Relaxed surfaces of Ag2HgSnSTe3 (P1)

Miller indices refer to the conventional cell with roughly a = 6.3 Å, b = 6.3 Å, c = 7.5 Å, alpha = 65.1°, beta = 65.1°, gamma = 90.0°. A slab's termination, or an adsorbate's site, needn't be the most stable one. Unless it was free, the lattice is the bulk crystal's, which may come from another functional.

A (101) slab (6 Ag, 3 Hg, 3 S, 3 Sn and 9 Te atoms), relaxed in r2SCAN+rVV10 with the first 10 atoms held:
24
Lattice="6.2246 0 0 -3.0171 6.9072 0 0 0 30.6615" pbc="T T F"
Te 1.645 5.985 12.127
Ag 3.668 4.098 12.867
Te 1.772 1.98 13.42
Ag -0.324 6.38 14.052
S -1.443 4.446 15.089
Sn 0.08 2.577 15.528
Te 4.602 0.444 16.048
Hg 3.117 5.307 17.088
Te 1.618 3.042 17.794
Ag 3.641 1.155 18.534
Te 1.268 4.952 7.365
Ag 3.258 6.355 8.319
Ag 2.474 2.94 8.725
S 1.751 0.646 9.467
Sn 0.149 5.563 9.822
Te 4.655 3.424 10.373
Hg -0.082 1.349 11.485
Te -1.277 5.971 19.087
Ag 0.217 3.863 20.09
S 5.053 1.758 20.468
Sn -2.884 6.695 21.247
Hg 3.063 2.328 21.909
Te 1.701 4.69 22.219
Te 1.735 0.389 23.342
